Relaxed structures from a DFT study of gaseous TaCl5(CO); name: carbonylpentachlorotantalum

They can include metastable forms and fragments. An ion may have rearranged or come apart. Learned potentials proposed many of the starting structures.

The neutral form of TaCl5(CO) (1 C, 5 Cl, 1 O and 1 Ta atoms, singlet), relaxed in ωB97X-D3(BJ):
8
pbc="F F F"
Ta -0.563 0.14 -0.321
Cl 0.805 1.82 -1.155
Cl 0.418 -1.311 -1.843
Cl -0.856 1.428 1.587
Cl -2.477 0.609 -1.408
Cl -1.246 -1.709 0.903
C 1.485 -0.372 0.847
O 2.433 -0.606 1.391

The cation of TaCl5(CO) (1 C, 5 Cl, 1 O and 1 Ta atoms, charge +1, doublet), relaxed in ωB97X-D3(BJ):
8
pbc="F F F"
Ta -0.61 -0.078 -0.365
Cl 0.606 1.97 -0.855
Cl 0.463 -1.226 -1.958
Cl -0.657 1.662 1.332
Cl -2.5 0.437 -1.391
Cl -1.297 -1.649 1.072
C 1.518 -0.461 0.816
O 2.478 -0.654 1.349

The anion of TaCl5(CO) (1 C, 5 Cl, 1 O and 1 Ta atoms, charge -1, doublet), relaxed in ωB97X-D3(BJ):
8
pbc="F F F"
Ta -0.445 0.107 -0.25
Cl 0.606 1.978 -1.343
Cl 0.621 -1.376 -1.751
Cl -0.663 1.381 1.729
Cl -2.46 0.594 -1.375
Cl -1.511 -1.761 0.832
C 1.443 -0.345 0.808
O 2.409 -0.577 1.351

The neutral form of TaCl4(CO) (1 C, 4 Cl, 1 O and 1 Ta atoms, doublet), relaxed in ωB97X-D3(BJ):
7
pbc="F F F"
Ta -0.035 -0.338 -0.505
Cl -0.343 -1.545 -2.442
Cl -1.611 -1.439 0.755
Cl 2.075 -1.024 0.069
Cl 0.035 1.738 -1.487
C -0.027 0.969 1.355
O -0.096 1.64 2.255

The cation of TaCl4(CO) (1 C, 4 Cl, 1 O and 1 Ta atoms, charge +1, singlet), relaxed in ωB97X-D3(BJ):
7
pbc="F F F"
Ta -0.22 -0.468 -0.511
Cl -0.889 -1.888 -2.07
Cl -0.547 -1.699 1.316
Cl 1.894 -0.152 -1.143
Cl -1.643 1.209 -0.868
C 0.534 1.14 1.246
O 0.871 1.858 2.03

The anion of TaCl4(CO) (1 C, 4 Cl, 1 O and 1 Ta atoms, charge -1, triplet), relaxed in ωB97X-D3(BJ):
7
pbc="F F F"
Ta -0.056 -0.201 -0.373
Cl -0.385 -1.353 -2.493
Cl -2.032 -1.151 0.499
Cl 2.014 -1.286 -0.049
Cl -0.128 1.896 -1.452
C 0.218 0.776 1.431
O 0.368 1.32 2.437
